Relaxed point defects in AgInS2 (I-42d)

Each is one defect in a periodic cell, named by the atoms that it adds and removes. Nearby atoms may have rearranged, and its site needn't be the most stable one. Unless it was free, the lattice is the bulk crystal's, which may come from another functional.

W in place of one Ag atom (Ag11In12S24W, charge +1), loosely relaxed in r2SCAN:
48
Lattice="2.9487 -8.8462 -5.6642 2.9487 8.8462 -5.6642 8.8462 -2.9487 5.6642" pbc="T T T"
Ag 5.894 -2.861 -8.552
In 8.811 -0.032 -8.467
S 4.414 -4.427 -7.161
S 4.453 1.432 -7.079
S 7.336 -1.417 -7.032
In 5.843 -5.868 -5.738
Ag 2.949 -2.954 -5.664
In 11.792 -0.029 -5.671
Ag 2.976 2.976 -5.67
Ag 8.807 -2.987 -5.622
In 5.862 0.004 -5.621
S 4.345 -7.515 -4.391
S 13.308 -4.24 -4.4
S 10.363 -1.478 -4.254
S 7.228 -4.467 -4.236
S 4.423 -1.459 -4.211
S 7.291 1.495 -4.248
S 4.477 4.459 -4.243
Ag 2.951 -5.917 -2.884
Ag 8.83 -5.878 -2.829
In 5.864 -2.94 -2.832
In 11.788 -2.891 -2.803
Ag 2.9 0.007 -2.788
Ag 8.826 0.016 -2.83
In 5.881 2.967 -2.837
Ag 8.868 5.879 -2.813
S 7.378 -7.461 -1.443
S 4.362 -4.355 -1.445
S 10.333 -4.358 -1.446
S 7.343 -1.53 -1.426
S 10.339 1.546 -1.442
S 4.406 1.551 -1.418
S 7.355 4.377 -1.412
S 10.499 -10.394 -1.336
S 1.304 -1.389 -1.3
Ag 5.873 -5.915 -0.067
In 8.859 2.949 -0.055
In 8.831 -2.951 -0.044
In 2.96 -2.916 0.027
Ag 5.895 0.029 0.009
S 10.255 -7.375 1.396
S 7.407 -4.421 1.361
S 10.277 -1.49 1.359
S 7.454 1.512 1.416
S 4.388 -1.464 1.459
In 8.828 -5.886 2.775
In 8.893 0.004 2.753
W 8.847 -2.935 5.651

W in place of one Ag atom (Ag11In12S24W, charge -1), loosely relaxed in r2SCAN:
48
Lattice="2.9487 -8.8462 -5.6642 2.9487 8.8462 -5.6642 8.8462 -2.9487 5.6642" pbc="T T T"
W 5.932 -0.04 -11.241
Ag 5.919 -2.904 -8.55
In 8.863 -0.03 -8.435
S 4.438 -4.459 -7.177
S 4.456 1.407 -7.064
S 7.348 -1.428 -7.025
In 5.86 -5.852 -5.673
Ag 3.01 -2.984 -5.672
Ag 8.851 2.905 -5.696
Ag 2.966 2.976 -5.684
Ag 8.857 -2.955 -5.638
In 11.852 -0.091 -5.647
In 5.875 -0.017 -5.606
S 13.336 -4.295 -4.368
S 4.363 -7.536 -4.35
S 4.501 4.447 -4.262
S 7.307 -4.429 -4.222
S 4.437 -1.467 -4.174
S 10.387 -1.486 -4.2
S 7.305 1.473 -4.227
Ag 2.979 -5.94 -2.867
Ag 8.828 -5.903 -2.818
In 11.798 -2.96 -2.785
In 5.906 -2.948 -2.815
Ag 2.901 0.021 -2.785
Ag 8.858 0.021 -2.799
In 5.88 2.96 -2.825
Ag 8.906 5.875 -2.772
S 7.425 -7.478 -1.374
S 4.423 -4.397 -1.44
S 10.332 -4.389 -1.389
S 7.362 -1.525 -1.397
S 4.409 1.555 -1.396
S 10.358 1.567 -1.43
S 7.36 4.37 -1.413
S 10.539 -10.514 -1.262
S 1.317 -1.358 -1.274
In 8.845 -2.954 -0.01
In 2.991 -2.92 0.001
Ag 5.864 0.006 0.017
In 8.831 2.918 -0.014
S 10.312 -7.409 1.395
S 7.42 -4.418 1.389
S 10.29 -1.481 1.371
S 7.413 1.475 1.445
S 4.412 -1.506 1.491
In 8.888 -5.89 2.78
In 8.827 -0.05 2.806

W in place of one Ag atom (Ag11In12S24W, charge +5), relaxed in r2SCAN:
48
Lattice="2.9487 -8.8462 -5.6642 2.9487 8.8462 -5.6642 8.8462 -2.9487 5.6642" pbc="T T T"
Ag 5.855 -2.904 -8.522
In 8.846 -0.228 -8.295
Ag 5.576 3.284 -8.303
S 4.362 -4.433 -7.113
S 4.543 1.398 -7.109
S 7.265 -1.51 -6.976
In 5.957 -5.765 -5.818
Ag 3.053 2.836 -5.652
Ag 8.83 2.919 -5.693
Ag 8.755 -3.061 -5.583
In 11.673 0.053 -5.568
In 5.864 -0.016 -5.54
In 6.06 5.792 -5.464
S 4.334 -7.654 -4.452
S 13.411 -4.226 -4.446
S 10.33 -1.533 -4.293
S 7.202 -4.475 -4.177
S 4.383 -1.45 -4.174
S 7.314 1.5 -4.242
S 4.436 4.437 -4.232
In 11.591 2.903 -3.027
Ag 8.84 0.011 -2.868
Ag 8.79 -5.91 -2.846
In 5.86 -2.882 -2.812
In 5.873 2.931 -2.836
Ag 8.868 5.859 -2.762
In 11.724 -2.773 -2.705
Ag 2.921 0.014 -2.708
S 7.352 -7.465 -1.463
S 10.319 -4.376 -1.525
S 4.402 -4.346 -1.415
S 7.378 -1.489 -1.444
S 4.44 1.515 -1.362
S 10.427 1.452 -1.429
S 7.346 4.367 -1.391
S 10.539 -10.427 -1.284
S 1.267 -1.413 -1.292
In 8.777 2.777 -0.208
Ag 11.826 -5.76 -0.073
In 8.842 -2.953 -0.112
Ag 5.973 0.011 0.038
S 10.248 -7.265 1.294
S 7.355 -4.346 1.332
S 10.331 -1.594 1.359
S 4.433 -1.431 1.483
S 7.484 1.507 1.453
In 9.072 0.044 2.614
W 8.862 -2.973 5.612

W in place of one Ag atom (Ag11In12S24W, atomic moments summing to 0.7 μB), loosely relaxed in r2SCAN:
48
Lattice="2.9487 -8.8462 -5.6642 2.9487 8.8462 -5.6642 8.8462 -2.9487 5.6642" pbc="T T T"
W 5.901 -0.004 -11.305
Ag 5.889 -2.866 -8.558
In 8.822 -0.015 -8.465
S 4.417 -4.437 -7.178
S 4.449 1.426 -7.084
S 7.336 -1.415 -7.039
In 5.847 -5.853 -5.716
Ag 2.961 -2.968 -5.676
In 11.812 -0.057 -5.679
Ag 2.975 2.985 -5.684
Ag 8.823 -2.97 -5.638
In 5.861 -0.002 -5.624
S 4.34 -7.51 -4.389
S 13.307 -4.255 -4.396
S 7.286 1.494 -4.251
S 4.477 4.466 -4.255
S 7.256 -4.439 -4.237
S 4.418 -1.458 -4.207
S 10.365 -1.475 -4.238
Ag 2.954 -5.915 -2.887
Ag 8.821 -5.878 -2.828
In 5.87 -2.938 -2.832
In 11.784 -2.913 -2.806
Ag 2.895 0.025 -2.804
Ag 8.831 0.028 -2.828
In 5.872 2.971 -2.841
Ag 8.864 5.883 -2.816
S 7.389 -7.46 -1.421
S 4.378 -4.365 -1.448
S 10.327 -4.362 -1.429
S 7.343 -1.52 -1.425
S 4.4 1.559 -1.418
S 10.34 1.559 -1.444
S 7.351 4.377 -1.422
S 10.509 -10.449 -1.323
S 1.302 -1.355 -1.297
Ag 5.879 -5.919 -0.062
In 2.958 -2.904 0.004
In 8.827 -2.946 -0.038
Ag 5.88 0.028 0.004
In 8.837 2.937 -0.043
S 10.275 -1.476 1.35
S 10.268 -7.388 1.384
S 7.404 -4.413 1.363
S 7.423 1.501 1.428
S 4.386 -1.47 1.461
In 8.849 -5.879 2.769
In 8.856 -0.016 2.767

W in place of one Ag atom (Ag11In12S24W, charge +2, atomic moments summing to 0.8 μB), relaxed in r2SCAN:
48
Lattice="2.9487 -8.8462 -5.6642 2.9487 8.8462 -5.6642 8.8462 -2.9487 5.6642" pbc="T T T"
Ag 5.882 -2.9 -8.536
In 8.827 -0.098 -8.423
S 4.4 -4.44 -7.129
S 4.477 1.433 -7.077
S 7.314 -1.435 -7.025
In 5.882 -5.859 -5.744
Ag 2.946 -2.925 -5.657
Ag 2.989 2.936 -5.652
Ag 8.785 -3 -5.61
In 5.872 0.007 -5.595
In 11.779 -0.005 -5.637
In 5.926 5.885 -5.6
S 4.37 -7.53 -4.391
S 13.329 -4.256 -4.399
S 10.369 -1.493 -4.259
S 7.232 -4.474 -4.214
S 4.429 -1.461 -4.202
S 7.317 1.497 -4.244
S 4.473 4.438 -4.225
Ag 2.956 -5.913 -2.881
In 11.714 2.943 -2.907
Ag 8.837 -5.894 -2.832
In 5.872 -2.931 -2.823
In 11.796 -2.857 -2.783
Ag 2.928 0.001 -2.76
Ag 8.835 0.001 -2.833
In 5.901 2.953 -2.826
Ag 8.867 5.869 -2.803
S 10.354 -4.365 -1.474
S 7.372 -7.468 -1.448
S 4.367 -4.352 -1.444
S 7.358 -1.529 -1.421
S 4.427 1.54 -1.402
S 10.353 1.52 -1.423
S 7.36 4.379 -1.394
S 10.501 -10.379 -1.31
S 1.322 -1.426 -1.291
Ag 5.88 -5.903 -0.069
In 8.851 -2.959 -0.066
In 8.851 2.928 -0.065
W 0.01 -0.001 -0.019
Ag 5.922 0.022 0.019
S 10.26 -7.352 1.413
S 7.409 -4.404 1.359
S 10.299 -1.532 1.372
S 7.477 1.491 1.436
S 4.393 -1.468 1.459
In 8.954 -0.003 2.731

W in place of one Ag atom (Ag11In12S24W, charge +4, atomic moments summing to 0.8 μB), relaxed in r2SCAN:
48
Lattice="2.9487 -8.8462 -5.6642 2.9487 8.8462 -5.6642 8.8462 -2.9487 5.6642" pbc="T T T"
Ag 5.849 -2.915 -8.535
In 8.823 -0.186 -8.327
Ag 5.585 3.272 -8.296
S 4.37 -4.448 -7.123
S 4.527 1.393 -7.1
S 7.266 -1.492 -6.992
In 5.92 -5.818 -5.794
Ag 2.999 -2.833 -5.725
Ag 3.037 2.849 -5.659
Ag 8.743 -3.056 -5.586
In 11.7 0.031 -5.581
In 5.881 -0.007 -5.546
In 6.001 5.829 -5.493
S 4.362 -7.616 -4.46
S 13.361 -4.255 -4.468
S 10.336 -1.528 -4.28
S 7.195 -4.498 -4.181
S 4.404 -1.45 -4.178
S 7.325 1.507 -4.24
S 4.438 4.425 -4.226
In 11.618 2.924 -2.996
Ag 8.819 -5.908 -2.846
In 5.861 -2.908 -2.818
Ag 8.839 0.003 -2.848
In 5.884 2.936 -2.829
Ag 8.855 5.88 -2.772
In 11.754 -2.807 -2.741
Ag 2.928 0.001 -2.716
S 7.365 -7.474 -1.465
S 10.339 -4.376 -1.516
S 4.393 -4.338 -1.399
S 7.368 -1.512 -1.439
S 4.437 1.516 -1.377
S 10.41 1.475 -1.43
S 7.347 4.38 -1.393
S 10.508 -10.387 -1.27
S 1.313 -1.442 -1.263
In 8.809 2.841 -0.17
In 8.847 -2.96 -0.108
Ag 5.9 -5.922 -0.045
Ag 5.956 0.003 0.031
S 10.244 -7.267 1.311
S 7.371 -4.347 1.346
S 10.321 -1.587 1.361
S 7.485 1.501 1.43
S 4.407 -1.433 1.479
In 9.035 0.029 2.633
W 8.858 -2.968 5.613

Ti in place of one Ag atom (Ag11In12S24Ti, charge +3), loosely relaxed in r2SCAN:
48
Lattice="2.9487 -8.8462 -5.6642 2.9487 8.8462 -5.6642 8.8462 -2.9487 5.6642" pbc="T T T"
Ag 5.872 -2.875 -8.549
In 8.841 -0.135 -8.411
S 4.397 -4.418 -7.123
S 4.483 1.437 -7.087
S 7.302 -1.439 -7.025
In 5.916 -5.816 -5.781
Ag 2.953 -2.898 -5.656
Ag 8.772 -3.009 -5.619
In 5.863 0.01 -5.585
In 11.722 0.038 -5.597
Ag 2.994 2.903 -5.632
In 5.98 5.831 -5.559
S 4.397 -7.552 -4.418
S 13.32 -4.235 -4.425
S 10.348 -1.504 -4.276
S 7.227 -4.472 -4.209
S 4.415 -1.441 -4.184
S 7.323 1.497 -4.249
S 4.465 4.436 -4.221
Ag 2.965 -5.949 -2.916
In 11.693 2.919 -2.92
Ag 8.836 -5.885 -2.838
In 5.866 -2.916 -2.826
In 11.779 -2.832 -2.774
Ag 8.83 -0.004 -2.837
In 5.903 2.94 -2.83
Ag 8.907 5.894 -2.761
Ag 2.872 -0.028 -2.706
S 7.369 -7.46 -1.464
S 4.356 -4.362 -1.471
S 10.358 -4.364 -1.483
S 7.363 -1.529 -1.422
S 4.423 1.529 -1.401
S 10.372 1.491 -1.415
S 7.366 4.38 -1.397
S 10.503 -10.324 -1.286
S 1.307 -1.471 -1.255
Ag 5.876 -5.886 -0.051
In 8.854 -2.962 -0.074
In 8.836 2.89 -0.107
Ag 5.937 0.027 0.012
S 10.267 -7.348 1.399
S 7.41 -4.396 1.371
S 4.417 -1.469 1.448
S 10.295 -1.549 1.391
S 7.483 1.504 1.432
In 8.98 0.026 2.712
Ti 8.857 -2.94 5.635

Ti in place of one Ag atom (Ag11In12S24Ti, charge +1, atomic moments summing to 1.6 μB), relaxed in r2SCAN:
48
Lattice="2.9487 -8.8462 -5.6642 2.9487 8.8462 -5.6642 8.8462 -2.9487 5.6642" pbc="T T T"
Ag 5.883 -2.884 -8.54
In 8.847 -0.046 -8.463
S 4.429 -4.458 -7.119
S 7.35 -1.416 -7.054
S 4.445 1.419 -7.09
In 5.897 -5.87 -5.714
Ag 2.962 -2.945 -5.664
Ag 2.976 2.942 -5.653
Ag 8.824 -2.976 -5.638
In 5.878 0.003 -5.637
In 11.776 0.008 -5.648
In 5.924 5.881 -5.624
S 4.475 -7.453 -4.325
S 13.213 -4.34 -4.326
S 10.369 -1.475 -4.257
S 7.305 1.488 -4.255
S 7.261 -4.444 -4.233
S 4.451 -1.458 -4.224
S 4.479 4.435 -4.233
Ag 2.961 -5.929 -2.885
In 11.767 2.933 -2.869
Ag 8.839 -5.884 -2.837
In 5.873 -2.936 -2.832
In 11.778 -2.908 -2.809
Ag 2.911 -0.013 -2.77
Ag 8.828 0.009 -2.831
In 5.895 2.947 -2.833
Ag 8.876 5.888 -2.789
S 10.404 -10.264 -1.367
S 7.379 -7.449 -1.436
S 4.38 -4.357 -1.444
S 10.332 -4.364 -1.437
S 7.362 -1.543 -1.42
S 4.424 1.536 -1.41
S 10.337 1.522 -1.42
S 7.364 4.36 -1.409
S 1.395 -1.529 -1.342
Ag 5.886 -5.897 -0.04
In 8.843 -2.958 -0.028
Ag 5.909 0.005 0.012
In 8.843 2.925 -0.042
S 10.263 -7.366 1.405
S 7.425 -4.423 1.396
S 4.384 -1.483 1.442
S 10.272 -1.503 1.397
S 7.455 1.488 1.421
In 8.898 0.01 2.778
Ti 8.843 -2.946 5.655

Ti in place of one Ag atom (Ag11In12S24Ti, charge -1, atomic moments summing to 1.6 μB), relaxed in r2SCAN:
48
Lattice="2.9487 -8.8462 -5.6642 2.9487 8.8462 -5.6642 8.8462 -2.9487 5.6642" pbc="T T T"
Ti 5.918 -0.014 -11.287
Ag 5.88 -2.895 -8.547
In 8.857 -0.051 -8.46
S 4.424 -4.458 -7.138
S 4.441 1.423 -7.087
S 7.339 -1.422 -7.049
In 5.892 -5.86 -5.706
Ag 2.977 -2.953 -5.674
Ag 8.827 -2.954 -5.652
In 11.804 -0.027 -5.656
Ag 2.964 2.966 -5.687
In 5.87 0 -5.633
In 5.924 5.886 -5.643
S 4.467 -7.448 -4.312
S 13.222 -4.334 -4.32
S 7.298 1.491 -4.253
S 7.28 -4.43 -4.235
S 10.358 -1.47 -4.239
S 4.437 -1.45 -4.207
S 4.468 4.442 -4.243
Ag 2.966 -5.927 -2.889
Ag 8.822 -5.89 -2.84
In 5.878 -2.934 -2.829
In 11.769 -2.914 -2.804
Ag 2.895 -0.001 -2.778
Ag 8.835 0.025 -2.84
In 5.879 2.956 -2.833
Ag 8.883 5.889 -2.784
S 7.384 -7.453 -1.419
S 4.4 -4.376 -1.446
S 10.332 -4.377 -1.424
S 7.362 -1.522 -1.424
S 4.423 1.534 -1.406
S 10.336 1.541 -1.43
S 7.353 4.374 -1.415
S 10.451 -10.34 -1.347
S 1.383 -1.492 -1.333
Ag 5.891 -5.912 -0.039
In 8.841 -2.951 -0.034
Ag 5.901 0.006 0.011
In 8.821 2.917 -0.035
S 10.285 -7.376 1.396
S 7.411 -4.404 1.382
S 4.4 -1.499 1.445
S 10.29 -1.496 1.373
S 7.427 1.481 1.446
In 8.829 -5.9 2.774
In 8.878 -0.019 2.78

Ti in place of one Ag atom (Ag11In12S24Ti, atomic moments summing to 2.2 μB), relaxed in r2SCAN:
48
Lattice="2.9487 -8.8462 -5.6642 2.9487 8.8462 -5.6642 8.8462 -2.9487 5.6642" pbc="T T T"
Ti 5.904 0.001 -11.316
Ag 5.881 -2.881 -8.545
In 8.855 -0.047 -8.46
S 4.427 -4.453 -7.132
S 7.347 -1.418 -7.052
S 4.44 1.418 -7.086
In 5.894 -5.863 -5.715
Ag 2.974 -2.948 -5.667
Ag 2.971 2.948 -5.661
Ag 8.822 -2.972 -5.646
In 5.876 0 -5.635
In 11.784 -0.007 -5.644
In 5.925 5.882 -5.633
S 4.473 -7.452 -4.322
S 13.221 -4.336 -4.331
S 7.305 1.488 -4.255
S 7.269 -4.439 -4.234
S 4.445 -1.452 -4.213
S 10.362 -1.477 -4.247
S 4.474 4.44 -4.237
Ag 2.962 -5.94 -2.889
Ag 8.835 -5.884 -2.838
In 5.876 -2.937 -2.83
In 11.775 -2.915 -2.807
Ag 2.901 -0.005 -2.77
Ag 8.828 0.012 -2.831
In 5.89 2.951 -2.836
Ag 8.886 5.897 -2.784
S 10.422 -10.292 -1.355
S 7.384 -7.448 -1.427
S 4.386 -4.368 -1.449
S 10.334 -4.372 -1.428
S 7.361 -1.537 -1.419
S 4.425 1.537 -1.411
S 10.337 1.525 -1.423
S 7.361 4.37 -1.416
S 1.389 -1.515 -1.339
Ag 5.887 -5.898 -0.041
In 8.843 -2.957 -0.027
Ag 5.904 0.004 0.01
In 8.833 2.922 -0.044
S 10.276 -7.372 1.402
S 7.418 -4.415 1.394
S 4.391 -1.49 1.441
S 10.276 -1.499 1.39
S 7.437 1.489 1.426
In 8.821 -5.913 2.786
In 8.883 0.003 2.777

Ti in place of one Ag atom (Ag23In24S48Ti, charge +2, atomic moments summing to 0.8 μB), relaxed in r2SCAN:
96
Lattice="-8.8462 -8.8462 -5.6642 8.8462 -8.8462 -5.6642 5.8974 -5.8974 11.3283" pbc="T T T"
S 1.509 -16.342 -10.049
Ag 0.047 -14.769 -8.568
S 1.441 -19.127 -7.069
S -1.412 -16.254 -7.081
S -4.441 -13.179 -7.096
S 1.484 -13.22 -7.128
Ag -2.941 -14.731 -5.677
Ag 2.96 -14.705 -5.654
In 0.013 -11.82 -5.677
In 5.881 -11.837 -5.745
Ag 2.931 -8.862 -5.673
In 0.013 -17.686 -5.616
In -5.846 -11.836 -5.586
S 7.356 -10.196 -4.386
S -1.395 -13.28 -4.258
S 1.414 -10.343 -4.26
S 4.484 -7.391 -4.256
S 4.491 -19.19 -4.242
S 1.441 -16.207 -4.247
S 4.533 -13.237 -4.24
S -4.458 -10.299 -4.249
S -1.381 -7.371 -4.244
Ag 8.821 -11.751 -2.896
Ag 2.973 -17.679 -2.832
In 0.022 -14.736 -2.833
In 5.919 -14.74 -2.811
Ag -2.911 -11.802 -2.83
Ag 2.955 -11.792 -2.837
In -5.878 -8.928 -2.771
In 0.016 -8.865 -2.839
In 5.895 -8.762 -2.768
Ag -2.943 -5.928 -2.847
Ag 2.942 -5.902 -2.831
S -1.447 -16.166 -1.429
S 4.42 -16.128 -1.408
S 1.489 -13.327 -1.42
S 7.41 -13.302 -1.44
S -1.468 -10.255 -1.408
S 4.467 -10.258 -1.442
S 1.493 -7.457 -1.427
S -4.455 -7.436 -1.428
S -1.443 -4.386 -1.43
S 4.563 -22.08 -1.3
In -2.93 -14.747 -0.055
Ag 0.043 -17.69 -0.014
Ag 5.894 -17.658 -0.002
In 2.938 -14.731 0.018
In 8.883 -14.713 -0.007
Ag 0.022 -11.794 -0.006
Ag 5.911 -11.805 0
In -2.947 -8.847 -0.012
In 2.97 -8.85 -0.005
Ag 0.023 -5.932 0.001
In 2.928 -20.605 0.066
S 4.378 -19.151 1.426
S 7.449 -16.185 1.388
S -1.5 -13.321 1.406
S 4.372 -13.269 1.417
S 1.563 -10.321 1.409
S 7.444 -10.326 1.424
S -1.556 -7.369 1.406
S 4.374 -7.365 1.399
S 1.532 -4.431 1.425
S 1.524 -16.204 1.452
S 10.292 -13.279 1.461
In -2.85 -11.771 2.746
In 2.966 -17.66 2.847
In 8.83 -17.671 2.799
Ag 5.914 -14.736 2.832
In 2.977 -11.786 2.82
In 8.848 -11.801 2.837
Ag 0.022 -8.822 2.795
Ag 5.897 -8.844 2.83
In 2.965 -5.916 2.836
Ag -0.036 -14.786 2.919
Ag 11.844 -14.719 2.893
S 10.325 -16.276 4.23
S 1.489 -13.215 4.236
S -1.482 -10.356 4.233
S 10.367 -10.406 4.235
S 1.481 -7.304 4.248
S 4.429 -4.48 4.233
S 4.45 -16.28 4.251
S 7.382 -13.195 4.26
S 4.426 -10.378 4.261
Ti -2.938 -14.745 5.649
In 0.039 -11.754 5.581
Ag 2.988 -14.732 5.655
In 5.905 -11.788 5.663
Ag 2.936 -8.854 5.668
Ag 2.946 -2.973 5.672
S 1.39 -10.353 7.09
S 7.328 -10.29 7.085
S 4.476 -7.328 7.064
In 5.829 -8.869 8.415
S 7.255 -7.414 10.039
